Relaxed structures from a DFT study of a free-standing (101) film of 5 cation layers cut from tetragonal (P42/nmc) ZrO2; indexed on a 3.6 × 3.6 × 5.2 Å cell, with 2 × (O replaced by 2 F) on each face per 45 Å² cell

They can include metastable forms, forms that only their symmetry keeps from distorting, and reference structures, such as a clean host or a free molecule. Many lattices were held, and may come from another functional. Learned potentials proposed many of the starting structures, and made any amorphous part.

A film (8 F, 36 O and 20 Zr atoms), relaxed in r2SCAN+rVV10:
64
Lattice="7.1895 0 0 3.5947 6.3247 0 0 0 30.1" pbc="T T F"
F 1.786 1.427 7.004
F 5.381 1.427 7.004
F 3.584 6.207 8.125
F 7.179 6.207 8.125
O 5.385 3.636 8.56
O 8.98 3.636 8.56
Zr 1.79 1.385 8.894
Zr 5.384 1.385 8.894
Zr 3.588 4.407 9.17
Zr 7.183 4.407 9.17
O 3.587 2.12 9.595
O 7.182 2.12 9.596
O 5.382 5.853 9.945
O 8.976 5.853 9.945
O 3.586 4.32 11.161
O 7.181 4.32 11.161
O 1.79 1.64 11.528
O 5.384 1.64 11.528
Zr 5.385 5.695 12.004
Zr 8.979 5.695 12.004
Zr 3.587 2.446 12.118
Zr 7.182 2.445 12.118
O 3.587 0.168 12.638
O 7.182 0.168 12.638
O 5.384 3.826 12.963
O 8.978 3.826 12.963
O 3.587 2.325 14.153
O 7.181 2.325 14.153
O 5.384 5.962 14.475
O 8.979 5.962 14.475
Zr 5.385 3.674 15.01
Zr 8.98 3.674 15.01
Zr 3.587 0.453 15.089
Zr 7.181 0.453 15.089
O 3.588 4.491 15.624
O 7.182 4.491 15.623
O 1.79 1.803 15.947
O 5.385 1.803 15.947
O 3.587 0.302 17.136
O 7.182 0.302 17.136
O 5.386 3.96 17.462
O 8.98 3.96 17.462
Zr 1.791 1.683 17.981
Zr 5.386 1.683 17.981
Zr 3.588 4.759 18.095
Zr 7.183 4.759 18.095
O 3.589 2.489 18.57
O 7.183 2.488 18.571
O 5.385 6.133 18.938
O 8.98 6.133 18.938
O 3.587 4.601 20.154
O 7.182 4.601 20.154
O 1.793 2.009 20.504
O 5.387 2.009 20.504
Zr 5.388 6.047 20.93
Zr 8.983 6.047 20.93
Zr 3.59 2.744 21.206
Zr 7.185 2.744 21.205
O 3.59 0.494 21.54
O 7.185 0.494 21.54
F 5.384 4.247 21.975
F 8.979 4.247 21.975
F 3.587 2.703 23.096
F 7.182 2.703 23.095
